Relaxed point defects in Si3Sn2Zn5N10 (I-4)

Each is one defect in a periodic cell, named by the atoms that it adds and removes. Nearby atoms may have rearranged, and its site needn't be the most stable one. Unless it was free, the lattice is the bulk crystal's, which may come from another functional.

Al in place of one Si atom (AlN60Si17Sn12Zn30, charge +1), loosely relaxed in r2SCAN+rVV10:
120
Lattice="-10.1631 0 0 0 -10.1631 0 -5.0816 -5.0816 13.2013" pbc="T T T"
N -8.845 -9.657 0.9
N -9.669 -6.645 1.044
N -1.288 -0.623 1.041
N -5.626 -8.767 1.249
N -3.511 -4.757 1.229
N -0.537 -3.366 1.18
N -4.6 -1.344 1.225
N -2.621 -7.456 1.267
N -6.646 -5.459 1.251
N -7.526 -2.766 1.258
Zn -2.212 -9.282 1.947
Al -9.2 -8.172 1.863
Zn -5.853 -7.002 2.148
Si -0.973 -1.99 2.142
Zn -8.176 -1.005 2.104
Si -5.12 -10.161 2.213
Zn -10.138 -5.063 2.171
Si -3.038 -6.063 2.275
Si -7.081 -4.113 2.28
Zn -4.08 -3.08 2.259
N -2.346 -2.437 3.13
N -6.477 -10.661 3.179
N -3.742 -9.664 3.182
N -1.647 -5.627 3.212
N -8.474 -4.545 3.229
N -9.818 -1.529 3.178
N -4.4 -6.364 3.374
N -5.71 -3.799 3.352
N -9.876 -8.424 3.547
N -8.39 -7.872 3.503
Sn -3.042 -11.165 4.404
Zn -4.032 -8.084 4.428
Si -5.071 -5.072 4.402
Zn -2.075 -4.037 4.388
Sn -9.181 -3.031 4.415
Zn -6.128 -2.097 4.42
Zn -10.118 -10.187 4.475
Sn -7.158 -9.227 4.467
Sn -11.097 -7.056 4.479
Zn -8.108 -6.086 4.461
N -6.362 -5.724 5.421
N -3.787 -4.439 5.433
N -4.551 -11.857 5.584
N -11.709 -10.508 5.615
N -5.62 -8.475 5.574
N -2.424 -7.821 5.642
N -10.679 -3.696 5.637
N -8.604 -9.854 5.725
N -9.648 -6.389 5.723
N -7.719 -2.357 5.671
Si -6.055 -7.074 6.527
Zn -3.067 -6.066 6.537
Zn -7.09 -4.09 6.542
Si -4.108 -3.089 6.537
Zn -5.09 -10.177 6.613
Si -10.168 -5.032 6.648
Zn -11.161 -12.16 6.687
Si -8.161 -11.179 6.714
Si -12.152 -9.188 6.659
Zn -9.164 -8.156 6.692
N -12.911 -12.795 7.539
N -7.413 -7.519 7.531
N -4.723 -6.628 7.547
N -6.759 -10.734 7.639
N -3.392 -9.622 7.591
N -11.538 -5.562 7.593
N -8.797 -4.54 7.607
N -5.431 -3.548 7.567
N -9.533 -11.468 7.787
N -10.805 -8.88 7.755
Zn -9.127 -13.154 8.846
Sn -6.052 -12.233 8.823
Zn -13.159 -11.192 8.78
Si -10.167 -10.164 8.797
Zn -7.176 -9.135 8.768
Sn -4.098 -8.12 8.784
Zn -11.202 -7.161 8.796
Sn -8.13 -6.071 8.783
Zn -5.089 -5.095 8.797
Sn -12.225 -4.076 8.81
N -11.453 -10.794 9.835
N -8.884 -9.523 9.83
N -10.708 -13.556 10
N -4.561 -11.529 10.029
N -5.6 -8.806 9.984
N -12.804 -7.416 10.022
N -9.627 -6.782 9.978
N -6.645 -5.444 10.021
N -13.714 -4.727 10.034
N -7.521 -12.908 10.075
Si -11.139 -12.148 10.923
Zn -8.158 -11.148 10.901
Zn -12.169 -9.147 10.891
Si -9.198 -8.176 10.928
Si -5.084 -10.15 10.969
Zn -6.103 -7.118 11.027
Si -13.265 -6.073 11.038
Zn -10.176 -5.101 10.976
Si -7.085 -14.285 11.054
Zn -14.247 -13.238 11.072
N -12.495 -12.587 11.929
N -6.459 -10.648 11.929
N -13.88 -9.611 11.919
N -7.835 -7.732 11.941
N -8.487 -14.718 12.014
N -9.81 -11.695 11.964
N -10.523 -8.623 11.97
N -11.86 -5.643 11.983
N -5.733 -13.98 12.144
N -14.645 -6.421 12.093
Zn -12.248 -14.214 13.118
Zn -6.133 -12.235 13.127
Sn -13.199 -11.095 13.128
Si -5.077 -5.131 13.129
Sn -9.191 -13.199 13.168
Zn -10.156 -10.15 13.198
Sn -7.109 -9.178 13.186
Zn -14.208 -8.077 13.194
Sn -11.17 -7.13 13.197
Zn -8.11 -6.152 13.161

Al in place of one Si atom (AlN120Si35Sn24Zn60, charge -1), relaxed in r2SCAN+rVV10:
240
Lattice="10.1631 -10.1631 0 5.0816 -5.0816 13.2013 -5.0816 -15.2447 4.4004" pbc="T T T"
Al 0.001 0 0.002
N 8.79 -10.825 1.112
N 4.576 -8.801 1.227
N 3.535 -5.437 1.237
N -0.542 -3.397 1.201
N 2.645 -2.746 1.273
Si 9.158 -12.158 2.149
Zn 2.008 -11.163 2.13
Zn 8.166 -9.182 2.134
Si 0.976 -8.172 2.133
Si 5.077 -10.163 2.205
Zn -0.003 -5.079 2.199
Si 7.073 -16.216 2.265
Zn 6.08 -13.235 2.275
Zn 4.089 -7.093 2.271
Si 3.089 -4.109 2.272
N 2.338 -7.728 3.141
N 6.443 -19.819 3.174
N 8.47 -15.791 3.216
N 1.69 -14.707 3.209
N 7.813 -12.64 3.178
N 0.354 -11.712 3.166
N 10.503 -11.722 3.179
N 3.711 -10.673 3.176
N 6.428 -9.654 3.19
N -0.351 -8.62 3.165
N 1.691 -4.551 3.219
N 5.716 -16.531 3.362
N 4.441 -13.96 3.363
N 5.717 -6.367 3.368
Zn 4.044 -22.42 4.408
Sn 3.034 -19.338 4.397
Zn 6.12 -18.244 4.414
Sn -0.997 -17.284 4.408
Zn 2.076 -16.285 4.385
Si 5.077 -15.247 4.401
Zn -2.094 -14.211 4.393
Zn 8.073 -14.223 4.403
Sn 0.986 -13.203 4.402
Sn 11.145 -13.207 4.405
Zn 4.039 -12.25 4.414
Sn -3.046 -11.163 4.393
Sn 7.118 -11.156 4.394
Zn -0.005 -10.167 4.399
Zn 10.161 -10.163 4.391
Sn 3.038 -9.178 4.399
Zn 6.122 -8.077 4.421
Sn -0.987 -7.131 4.401
Zn 2.087 -6.125 4.391
Si 5.081 -5.081 4.405
N 3.789 -15.883 5.438
N 6.358 -14.617 5.447
N 3.795 -5.72 5.444
N -3.707 -14.583 5.513
N 5.623 -22.012 5.601
N 1.544 -19.972 5.635
N 4.54 -18.633 5.588
N 0.506 -16.607 5.629
N -0.496 -13.882 5.632
N 9.653 -13.892 5.632
N 5.614 -11.858 5.59
N -1.551 -10.519 5.629
N 8.612 -10.52 5.627
N 1.544 -9.811 5.632
N 4.539 -8.473 5.591
N 0.505 -6.451 5.625
N 2.437 -22.663 5.674
N 7.725 -17.991 5.659
N 2.436 -12.501 5.66
N 7.729 -7.823 5.661
Si 6.087 -23.413 6.55
Si 4.103 -17.237 6.534
Zn -3.08 -16.228 6.534
Zn 7.089 -16.247 6.531
Zn 3.072 -14.246 6.53
Si 6.05 -13.255 6.534
Si 4.108 -7.075 6.538
Zn 3.072 -4.083 6.536
Zn 5.08 -20.328 6.598
Si 10.163 -15.252 6.6
Si 0.005 -15.244 6.606
Zn 5.082 -10.164 6.598
Si 1.991 -21.299 6.672
Si 8.169 -19.357 6.665
Zn 0.991 -18.317 6.671
Zn -1 -12.175 6.676
Zn 9.16 -12.175 6.664
Si 1.991 -11.137 6.666
Si 8.171 -9.193 6.661
Zn 0.998 -8.156 6.673
N 2.741 -17.681 7.542
N 7.415 -12.812 7.539
N 2.74 -7.519 7.54
N 4.743 -23.849 7.58
N 7.431 -22.931 7.579
N 3.388 -20.858 7.618
N 6.771 -19.781 7.615
N 5.43 -16.79 7.567
N -1.344 -15.753 7.592
N 8.798 -15.758 7.574
N 1.37 -14.734 7.579
N 11.522 -14.743 7.57
N 4.724 -13.698 7.57
N 3.389 -10.703 7.609
N 6.773 -9.629 7.607
N 5.435 -6.633 7.57
N -0.637 -19.04 7.77
N 9.525 -19.042 7.761
N 0.638 -11.448 7.764
N 10.794 -11.445 7.75
Sn 4.1 -22.364 8.805
Zn 7.172 -21.348 8.802
Zn 2.993 -19.285 8.79
Sn 6.066 -18.279 8.803
Zn -1.041 -17.331 8.823
Zn 9.122 -17.333 8.814
Sn 2.042 -16.231 8.801
Sn 12.205 -16.23 8.8
Zn 5.077 -15.243 8.8
Sn -2.037 -14.252 8.795
Sn 8.117 -14.261 8.794
Zn 1.042 -13.157 8.817
Zn 11.189 -13.157 8.793
Sn 4.097 -12.203 8.803
Zn 7.17 -11.202 8.784
Si 0.003 -10.161 8.802
Si 10.163 -10.163 8.794
Zn 2.998 -9.122 8.785
Sn 6.075 -8.125 8.804
Zn 5.08 -5.082 8.807
N 8.884 -20.954 9.847
N 1.286 -19.689 9.844
N 8.881 -10.803 9.836
N 1.29 -9.525 9.837
N 6.632 -25.053 10.027
N 5.592 -21.679 10.032
N 4.573 -18.958 10.026
N 0.541 -16.935 9.994
N 10.696 -16.938 9.985
N 3.535 -15.598 10.036
N 6.626 -14.893 10.031
N 9.619 -13.554 9.981
N -0.533 -13.549 9.992
N 12.77 -12.896 10.022
N 5.594 -11.534 10.024
N 4.576 -8.818 10.012
N 3.526 -5.423 10.026
N -2.648 -17.585 10.064
N 7.517 -17.581 10.061
N 2.649 -12.904 10.062
Si 9.195 -22.315 10.935
Zn 2.011 -21.326 10.935
Zn 8.157 -19.324 10.934
Si 0.974 -18.333 10.94
Si 11.14 -18.332 10.933
Si 9.193 -12.157 10.934
Zn 2.014 -11.156 10.934
Zn 8.157 -9.165 10.927
Si 5.081 -20.32 11.001
Zn -0.003 -15.242 11.001
Zn 10.165 -15.242 10.998
Si 5.085 -10.168 10.998
Si 7.073 -26.378 11.062
Zn 6.084 -23.398 11.062
Zn 4.081 -17.254 11.077
Si 7.073 -16.217 11.067
Si 3.092 -14.268 11.068
Si 13.25 -14.239 11.053
Zn 6.084 -13.236 11.073
Zn 4.106 -7.082 11.072
N 7.828 -22.759 11.938
N 2.339 -17.889 11.944
N 12.502 -17.886 11.931
N 7.829 -12.603 11.941
N 8.47 -25.941 12.009
N 10.521 -21.87 11.97
N 3.723 -20.829 11.971
N 6.446 -19.812 11.973
N -0.353 -18.776 11.972
N 9.811 -18.776 11.969
N 8.471 -15.783 12.011
N 1.693 -14.702 12.011
N 11.847 -14.702 12
N 10.518 -11.713 11.971
N 3.722 -10.669 11.976
N 6.449 -9.668 11.971
N 5.746 -6.456 12.093
N 4.45 -24.126 12.15
N 5.718 -16.529 12.162
N 4.447 -13.955 12.164
Zn 8.076 -24.366 13.185
Sn 11.15 -23.363 13.204
Zn 4.057 -22.415 13.195
Sn 7.127 -21.309 13.194
Zn 10.165 -20.322 13.2
Sn 3.04 -19.343 13.201
Zn 6.121 -18.239 13.216
Sn -0.992 -17.282 13.205
Sn 9.177 -17.285 13.205
Zn 2.086 -16.283 13.186
Zn 12.258 -16.276 13.194
Si 5.083 -15.243 13.201
Zn 8.086 -14.203 13.187
Sn 11.161 -13.205 13.208
Zn 4.04 -12.243 13.218
Sn 7.128 -11.153 13.199
Zn 10.16 -10.163 13.2
Sn 3.045 -9.165 13.195
Zn 6.118 -8.071 13.21
N 6.365 -24.769 14.236
N 3.797 -15.879 14.237
N 6.371 -14.608 14.237
N 9.652 -24.037 14.424
N 2.476 -22.676 14.423
N 5.626 -22.017 14.381
N 8.617 -20.678 14.432
N 1.555 -19.989 14.424
N 11.712 -19.972 14.43
N 4.547 -18.633 14.385
N 0.507 -16.591 14.413
N 10.66 -16.608 14.433
N 5.621 -11.856 14.39
N 7.725 -17.99 14.459
N 2.436 -12.502 14.463
Zn 7.091 -26.408 15.326
Si 6.052 -23.414 15.334
Si 4.107 -17.237 15.332
Zn 3.071 -14.25 15.334
Si 10.161 -25.402 15.397
Zn 5.076 -20.328 15.398
Zn 9.16 -22.335 15.474
Si 1.995 -21.333 15.454
Si 8.17 -19.353 15.467
Zn 0.977 -18.33 15.469
N 7.416 -22.968 16.341
N 2.743 -17.684 16.329
N 8.798 -25.902 16.371
N 4.728 -23.858 16.372
N 3.397 -20.869 16.402
N 9.5 -29.116 16.493
